Relaxed structures from a DFT study of Si(nPr)(OMe)3 adsorbed on dried amorphous SiO2, with strained, exposed Si and 1.4 free OH per nm²

They can include metastable forms and reference structures, such as a clean host or a free molecule. Learned potentials proposed many of the starting structures, and made any amorphous part.

A slab (C6H24O61Si30), relaxed in r2SCAN+rVV10 with the first 34 atoms held:
121
Lattice="12.0481 0 0 -0.1842 12.0409 0 0 0 34" pbc="T T F"
H 6.495 8.504 5
H 1.397 2.37 5.221
H 5.891 4.253 5.189
H 11.44 11.547 5.236
O 0.269 11.591 5.618
O 0.771 2.226 5.933
O 8.161 3.645 6.092
H 10.633 4.226 6.212
Si 6.606 3.958 6.436
Si 6.571 8.685 6.449
Si 0.771 0.764 6.654
O 7.192 10.182 6.744
H 2.94 4.14 6.884
Si 9.444 3.98 7.027
O 5.941 2.668 7.147
O 7.549 7.546 7.092
O 5.076 8.57 7.086
O 2.237 0.405 7.21
O 6.488 5.182 7.481
O 9.145 0.083 7.704
O 11.695 0.874 7.784
O 9.067 5.368 7.81
O 3.884 10.753 7.875
O 9.703 2.679 7.951
Si 7.654 6.183 7.968
Si 7.948 10.878 8
Si 3.326 0.06 8.346
Si 10.2 1.178 8.301
Si 4.285 9.267 8.312
O 8.806 9.659 8.647
O 2.967 8.441 8.835
O 6.863 11.426 9.101
O 5.329 9.28 9.562
O 2.308 11.819 9.685
Si 2.933 4.266 8.365
O 3.008 5.863 8.521
Si 5.344 2.517 8.645
O 4.492 1.141 8.656
O 4.3 3.684 9.005
O 1.698 3.603 9.226
O 7.366 6.454 9.531
Si 2.874 7.031 9.598
O 6.589 2.711 9.667
O 10.366 1.032 9.89
Si 9.211 9.539 10.226
O 1.44 6.811 10.321
O 10.705 10.06 10.521
O 4.149 7.081 10.617
Si 7.116 11.606 10.678
O 9.145 3.186 10.763
Si 1.321 3.256 10.786
O 9.052 8.023 10.751
Si 7.635 2.573 10.889
Si 5.052 8.407 10.936
O 7.973 0.993 10.972
O 11.778 2.999 10.974
Si 7.761 7.072 10.962
Si 10.394 2.156 11.056
O 8.15 10.432 11.06
Si 2.062 0.27 11.173
O 2.117 1.907 11.255
O 6.482 7.926 11.529
O 0.348 11.872 11.483
O 5.817 11.659 11.64
O 1.716 4.577 11.688
Si 1.212 6.134 11.777
Si 11.436 10.618 11.862
O 4.244 9.299 12
O 8.116 5.95 12.054
O 7.02 3.105 12.262
O 11.726 6.162 12.319
O 2.856 11.607 12.267
O 0.384 9.434 12.359
O 10.22 1.387 12.468
O 1.991 7.193 12.763
Si 3.62 10.382 13.025
O 10.293 11.02 12.954
Si 6.101 11.987 13.243
Si 9.459 0.243 13.402
Si 1.257 8.529 13.379
O 7.724 11.623 13.389
Si 8.255 5.824 13.67
O 6.127 1.464 13.788
H 6.826 7.525 13.839
Si 7.266 2.776 13.869
Si 11.393 6.421 13.909
O 2.48 9.524 13.892
O 4.884 11.038 13.878
O 9.792 6.234 14.097
O 8.637 1.838 14.206
O 7.83 4.346 14.181
O 0.076 7.851 14.336
O 7.269 6.888 14.407
H 11.806 4.439 14.827
O 0.117 5.329 14.837
O 9.835 0.202 15.107
H 11.076 10.775 15.408
H 9.384 10.218 15.521
O 7.115 2.596 15.723
Si 8.509 1.385 15.835
H 11.195 2.776 15.844
C 10.077 11.024 15.755
H 9.982 4.026 16.09
O 7.644 0.103 16.348
H 5.827 4.091 16.298
H 5.64 0.662 16.355
C 10.547 3.238 16.601
C 6.735 3.607 16.656
H 7.519 4.359 16.757
H 10.078 11.21 16.826
C 6.361 0.114 16.963
C 9.583 2.168 17.121
H 5.851 11.119 17.054
H 0.026 4.604 17.324
H 10.154 1.372 17.611
H 6.534 3.135 17.618
C 11.396 3.844 17.711
H 8.947 2.597 17.903
H 6.412 0.558 17.962
H 11.988 3.073 18.208
H 10.759 4.311 18.466

A slab (C6H24O61Si30), relaxed in r2SCAN+rVV10 with the first 34 atoms held:
121
Lattice="12.0481 0 0 -0.1842 12.0409 0 0 0 34" pbc="T T F"
H 6.495 8.504 5
H 1.397 2.37 5.221
H 5.891 4.253 5.189
H 11.44 11.547 5.236
O 0.269 11.591 5.618
O 0.771 2.226 5.933
O 8.161 3.645 6.092
H 10.633 4.226 6.212
Si 6.606 3.958 6.436
Si 6.571 8.685 6.449
Si 0.771 0.764 6.654
O 7.192 10.182 6.744
H 2.94 4.14 6.884
Si 9.444 3.98 7.027
O 5.941 2.668 7.147
O 7.549 7.546 7.092
O 5.076 8.57 7.086
O 2.237 0.405 7.21
O 6.488 5.182 7.481
O 9.145 0.083 7.704
O 11.695 0.874 7.784
O 9.067 5.368 7.81
O 3.884 10.753 7.875
O 9.703 2.679 7.951
Si 7.654 6.183 7.968
Si 7.948 10.878 8
Si 3.326 0.06 8.346
Si 10.2 1.178 8.301
Si 4.285 9.267 8.312
O 8.806 9.659 8.647
O 2.967 8.441 8.835
O 6.863 11.426 9.101
O 5.329 9.28 9.562
O 2.308 11.819 9.685
Si 2.933 4.264 8.365
O 3 5.862 8.526
Si 5.345 2.517 8.645
O 4.491 1.142 8.656
O 4.301 3.686 9.004
O 1.7 3.6 9.226
O 7.368 6.451 9.533
Si 2.874 7.033 9.6
O 6.588 2.71 9.667
O 10.366 1.033 9.889
Si 9.21 9.538 10.226
O 1.44 6.824 10.327
O 10.704 10.061 10.519
O 4.15 7.081 10.618
Si 7.117 11.604 10.679
O 9.143 3.187 10.76
Si 1.319 3.254 10.786
O 9.054 8.021 10.75
Si 7.635 2.57 10.889
Si 5.055 8.406 10.936
O 7.975 0.99 10.968
O 11.777 3.001 10.965
Si 7.763 7.069 10.964
Si 10.393 2.159 11.054
O 8.148 10.428 11.062
Si 2.062 0.269 11.174
O 2.116 1.906 11.257
O 6.484 7.925 11.528
O 0.351 11.867 11.485
O 5.82 11.656 11.644
O 1.716 4.579 11.684
Si 1.206 6.133 11.773
Si 11.433 10.618 11.86
O 4.244 9.295 12
O 8.12 5.952 12.061
O 7.018 3.094 12.262
O 11.725 6.163 12.322
O 2.858 11.605 12.267
O 0.381 9.426 12.351
O 10.22 1.384 12.46
O 1.987 7.176 12.782
Si 3.623 10.381 13.023
O 10.293 11.018 12.955
Si 6.103 11.987 13.248
Si 9.466 0.25 13.404
Si 1.252 8.529 13.375
O 7.729 11.63 13.398
Si 8.252 5.819 13.679
O 6.116 1.462 13.793
Si 7.258 2.773 13.873
Si 11.387 6.409 13.913
H 6.868 7.559 13.852
O 2.479 9.519 13.888
O 4.885 11.033 13.88
O 9.797 6.207 14.106
O 8.637 1.851 14.203
O 7.78 4.355 14.183
O 0.077 7.85 14.339
O 7.286 6.902 14.416
O 0.039 5.263 14.839
O 9.875 0.24 15.095
H 0.944 5.435 15.103
H 11.187 10.89 15.4
H 9.526 10.26 15.574
O 7.138 2.585 15.727
Si 8.554 1.417 15.842
H 10.592 3.661 15.794
C 10.187 11.104 15.765
O 7.731 0.111 16.379
H 5.699 0.548 16.373
H 6.65 4.481 16.365
H 9.163 4.305 16.551
H 5.452 3.204 16.737
C 6.516 3.444 16.675
C 10.042 3.681 16.737
H 10.206 11.324 16.83
C 6.464 0.115 17.02
C 9.6 2.262 17.11
H 6.019 11.12 17.233
H 10.48 1.642 17.314
H 11.195 5.336 17.526
H 6.975 3.294 17.652
C 10.907 4.324 17.811
H 6.497 0.67 17.963
H 11.822 3.747 17.971
H 9.035 2.281 18.052
H 10.377 4.375 18.767

A slab (C6H24O61Si30), relaxed in r2SCAN+rVV10 with the first 34 atoms held:
121
Lattice="12.0481 0 0 -0.1842 12.0409 0 0 0 34" pbc="T T F"
H 6.495 8.504 5
H 1.397 2.37 5.221
H 5.891 4.253 5.189
H 11.44 11.547 5.236
O 0.269 11.591 5.618
O 0.771 2.226 5.933
O 8.161 3.645 6.092
H 10.633 4.226 6.212
Si 6.606 3.958 6.436
Si 6.571 8.685 6.449
Si 0.771 0.764 6.654
O 7.192 10.182 6.744
H 2.94 4.14 6.884
Si 9.444 3.98 7.027
O 5.941 2.668 7.147
O 7.549 7.546 7.092
O 5.076 8.57 7.086
O 2.237 0.405 7.21
O 6.488 5.182 7.481
O 9.145 0.083 7.704
O 11.695 0.874 7.784
O 9.067 5.368 7.81
O 3.884 10.753 7.875
O 9.703 2.679 7.951
Si 7.654 6.183 7.968
Si 7.948 10.878 8
Si 3.326 0.06 8.346
Si 10.2 1.178 8.301
Si 4.285 9.267 8.312
O 8.806 9.659 8.647
O 2.967 8.441 8.835
O 6.863 11.426 9.101
O 5.329 9.28 9.562
O 2.308 11.819 9.685
Si 2.939 4.266 8.365
O 3.006 5.863 8.525
Si 5.346 2.515 8.645
O 4.491 1.142 8.656
O 4.307 3.688 9.005
O 1.708 3.596 9.225
O 7.361 6.456 9.529
Si 2.871 7.032 9.602
O 6.596 2.698 9.66
O 10.366 1.033 9.888
Si 9.214 9.538 10.226
O 1.44 6.808 10.33
O 10.709 10.052 10.523
O 4.148 7.083 10.619
O 9.051 8.021 10.747
Si 7.12 11.604 10.68
O 9.144 3.186 10.768
Si 1.327 3.252 10.784
Si 7.635 2.57 10.889
Si 5.051 8.409 10.937
O 7.979 0.99 10.985
Si 10.401 2.161 11.049
O 11.781 3.008 10.959
Si 7.758 7.073 10.958
O 8.155 10.433 11.063
Si 2.063 0.262 11.176
O 2.113 1.9 11.259
O 6.482 7.93 11.528
O 0.354 11.854 11.489
O 1.73 4.57 11.688
O 5.83 11.654 11.653
Si 1.22 6.124 11.786
Si 11.433 10.608 11.87
O 8.11 5.947 12.046
O 4.246 9.299 12.004
O 6.999 3.102 12.251
O 11.74 6.131 12.343
O 2.861 11.603 12.27
O 0.369 9.419 12.381
O 10.25 1.383 12.454
O 1.997 7.187 12.77
Si 3.622 10.379 13.032
O 10.283 11.017 12.952
Si 6.108 11.986 13.257
Si 9.471 0.259 13.397
Si 1.256 8.516 13.392
O 7.733 11.626 13.432
Si 8.243 5.829 13.663
O 6.124 1.464 13.799
H 6.806 7.524 13.828
Si 7.259 2.778 13.858
Si 11.386 6.401 13.927
O 2.479 9.518 13.896
O 4.886 11.036 13.885
O 9.78 6.24 14.088
O 8.646 1.858 14.152
O 7.811 4.352 14.168
O 7.261 6.897 14.397
O 0.087 7.821 14.354
H 11.763 4.401 14.831
O 0.06 5.295 14.883
O 9.93 0.294 15.075
H 11.265 10.98 15.439
H 9.617 10.296 15.491
O 7.176 2.595 15.717
C 10.237 11.153 15.748
Si 8.667 1.53 15.817
H 11.673 2.309 15.796
H 9.633 3.64 16.439
H 5.904 0.616 16.451
H 7.113 4.503 16.523
O 7.954 0.276 16.577
H 5.586 3.582 16.567
C 6.669 3.52 16.677
C 11.291 2.309 16.824
C 9.79 2.62 16.815
H 10.179 11.338 16.817
C 6.643 0.159 17.111
H 11.461 1.293 17.191
H 6.238 11.138 17.21
H 11.953 4.316 17.325
H 1.099 3.065 17.662
H 6.905 3.153 17.676
C 0.032 3.292 17.68
H 9.418 2.633 17.847
H 6.584 0.625 18.099
H 11.745 3.251 18.719

A slab (C6H24O61Si30), relaxed in r2SCAN+rVV10 with the first 34 atoms held:
121
Lattice="12.0481 0 0 -0.1842 12.0409 0 0 0 34" pbc="T T F"
H 6.495 8.504 5
H 1.397 2.37 5.221
H 5.891 4.253 5.189
H 11.44 11.547 5.236
O 0.269 11.591 5.618
O 0.771 2.226 5.933
O 8.161 3.645 6.092
H 10.633 4.226 6.212
Si 6.606 3.958 6.436
Si 6.571 8.685 6.449
Si 0.771 0.764 6.654
O 7.192 10.182 6.744
H 2.94 4.14 6.884
Si 9.444 3.98 7.027
O 5.941 2.668 7.147
O 7.549 7.546 7.092
O 5.076 8.57 7.086
O 2.237 0.405 7.21
O 6.488 5.182 7.481
O 9.145 0.083 7.704
O 11.695 0.874 7.784
O 9.067 5.368 7.81
O 3.884 10.753 7.875
O 9.703 2.679 7.951
Si 7.654 6.183 7.968
Si 7.948 10.878 8
Si 3.326 0.06 8.346
Si 10.2 1.178 8.301
Si 4.285 9.267 8.312
O 8.806 9.659 8.647
O 2.967 8.441 8.835
O 6.863 11.426 9.101
O 5.329 9.28 9.562
O 2.308 11.819 9.685
Si 2.933 4.266 8.365
O 2.999 5.863 8.529
Si 5.344 2.518 8.645
O 4.49 1.143 8.656
O 4.301 3.687 9.004
O 1.701 3.601 9.226
O 7.369 6.452 9.533
Si 2.87 7.034 9.602
O 6.589 2.712 9.665
O 10.371 1.032 9.889
Si 9.209 9.538 10.225
O 1.437 6.825 10.33
O 10.707 10.056 10.509
O 4.145 7.084 10.622
O 9.149 3.191 10.742
Si 7.119 11.608 10.679
Si 1.321 3.256 10.786
O 9.051 8.023 10.753
Si 7.642 2.575 10.881
Si 5.054 8.408 10.937
O 7.978 0.995 10.963
Si 10.395 2.164 11.05
O 11.78 3.004 10.965
Si 7.764 7.066 10.966
O 8.15 10.432 11.063
Si 2.063 0.271 11.172
O 2.118 1.908 11.257
O 6.48 7.919 11.53
O 0.351 11.869 11.482
O 5.823 11.664 11.645
O 1.719 4.581 11.686
Si 1.205 6.134 11.777
Si 11.434 10.616 11.849
O 4.25 9.3 12.004
O 8.12 5.947 12.06
O 7.038 3.11 12.254
O 11.726 6.157 12.332
O 0.38 9.428 12.349
O 2.857 11.608 12.267
O 10.213 1.4 12.462
O 1.986 7.178 12.784
O 10.288 11.022 12.934
Si 3.624 10.386 13.025
Si 6.098 12.007 13.248
Si 9.475 0.256 13.402
Si 1.25 8.531 13.376
O 7.727 11.655 13.403
Si 8.246 5.827 13.683
O 6.101 1.489 13.768
H 6.781 7.492 13.787
Si 7.254 2.788 13.868
Si 11.382 6.407 13.922
O 2.478 9.523 13.887
O 4.884 11.047 13.88
O 9.792 6.206 14.114
O 8.632 1.871 14.226
O 7.762 4.368 14.192
O 0.074 7.851 14.339
O 7.309 6.957 14.386
O 0.024 5.265 14.859
O 9.897 0.235 15.071
H 0.944 5.415 15.086
H 11.678 11.66 15.273
H 10.464 10.368 15.447
H 7.952 10.357 15.649
O 7.113 2.596 15.74
C 10.692 11.41 15.664
Si 8.458 1.411 15.849
H 11.122 2.853 15.901
H 5.239 1.82 16.153
H 9.876 4.036 16.174
O 7.492 0.179 16.303
H 5.455 3.58 16.427
C 5.914 2.595 16.515
C 7.612 10.858 16.557
C 10.455 3.252 16.671
H 10.675 11.582 16.739
H 6.697 10.377 16.898
C 9.513 2.151 17.168
H 8.373 10.759 17.337
H 11.922 4.651 17.435
H 6.17 2.405 17.556
H 10.087 1.367 17.674
C 11.273 3.857 17.803
H 8.835 2.559 17.927
H 11.896 3.099 18.285
H 10.621 4.282 18.57

A slab (C6H24O61Si30), relaxed in r2SCAN+rVV10 with the first 34 atoms held:
121
Lattice="12.0481 0 0 -0.1842 12.0409 0 0 0 34" pbc="T T F"
H 6.495 8.504 5
H 1.397 2.37 5.221
H 5.891 4.253 5.189
H 11.44 11.547 5.236
O 0.269 11.591 5.618
O 0.771 2.226 5.933
O 8.161 3.645 6.092
H 10.633 4.226 6.212
Si 6.606 3.958 6.436
Si 6.571 8.685 6.449
Si 0.771 0.764 6.654
O 7.192 10.182 6.744
H 2.94 4.14 6.884
Si 9.444 3.98 7.027
O 5.941 2.668 7.147
O 7.549 7.546 7.092
O 5.076 8.57 7.086
O 2.237 0.405 7.21
O 6.488 5.182 7.481
O 9.145 0.083 7.704
O 11.695 0.874 7.784
O 9.067 5.368 7.81
O 3.884 10.753 7.875
O 9.703 2.679 7.951
Si 7.654 6.183 7.968
Si 7.948 10.878 8
Si 3.326 0.06 8.346
Si 10.2 1.178 8.301
Si 4.285 9.267 8.312
O 8.806 9.659 8.647
O 2.967 8.441 8.835
O 6.863 11.426 9.101
O 5.329 9.28 9.562
O 2.308 11.819 9.685
Si 3.006 4.28 8.363
O 3.076 5.874 8.539
Si 5.361 2.489 8.629
O 4.485 1.139 8.657
O 4.369 3.691 9.02
O 1.776 3.611 9.209
O 6.692 2.575 9.535
O 7.373 6.42 9.543
Si 2.864 7.039 9.609
O 10.405 1.053 9.884
Si 9.166 9.51 10.243
O 1.412 6.789 10.293
O 10.651 10.052 10.548
O 9.191 3.194 10.717
O 4.1 7.122 10.668
Si 7.116 11.606 10.691
Si 7.711 2.529 10.765
Si 1.374 3.288 10.759
O 9.022 7.99 10.77
O 11.822 3.1 10.861
O 8.075 0.958 10.998
Si 10.482 2.211 11.017
Si 7.73 7.035 10.993
Si 5.043 8.428 10.953
O 8.069 10.372 11.077
Si 2.035 0.273 11.163
O 2.105 1.911 11.248
O 6.453 7.897 11.524
O 0.327 11.864 11.453
O 1.774 4.598 11.678
O 5.845 11.778 11.686
Si 1.2 6.136 11.768
Si 11.338 10.684 11.883
O 6.94 3.131 12.027
O 4.287 9.363 12.025
O 8.043 5.909 12.11
O 2.826 11.626 12.271
O 10.436 1.485 12.442
O 11.733 6.081 12.354
O 0.244 9.506 12.493
O 1.942 7.255 12.717
O 10.152 11.166 12.88
Si 3.604 10.419 13.039
Si 6.29 0.025 13.308
Si 9.402 0.5 13.361
Si 1.185 8.548 13.395
O 7.71 11.693 13.523
Si 7.328 2.754 13.558
Si 8.206 5.734 13.722
H 0.524 2.168 13.753
H 2.782 3.364 13.771
O 6.152 1.587 13.856
O 8.674 1.964 13.878
Si 11.378 6.316 13.947
O 2.447 9.539 13.877
O 4.844 11.141 13.898
H 3.465 1.75 13.977
O 9.766 6.069 14.109
O 7.591 4.262 14.191
H 1.085 0.599 14.282
O 0.048 7.773 14.345
H 6.443 6.924 14.39
C 3.091 2.624 14.512
O 7.389 6.871 14.544
C 0.775 1.585 14.645
O 0.06 5.234 14.905
O 10.149 0.355 15.042
H 3.92 3.04 15.086
H 11.61 4.427 15.113
H 9.126 10.503 15.105
C 1.927 2.257 15.419
H 10.884 10.535 15.399
C 9.935 11.025 15.603
Si 11.31 1.465 15.673
O 10.691 2.966 15.774
H 1.566 3.164 15.915
H 2.27 1.581 16.209
H 8.698 2.779 16.329
H 9.417 4.392 16.496
C 9.594 3.326 16.622
H 9.76 11.123 16.668
O 11.496 0.826 17.157
H 9.835 3.116 17.666
H 0.241 2.54 18.063
C 0.12 1.468 18.237
H 1.105 1.021 18.374
H 11.579 1.318 19.142
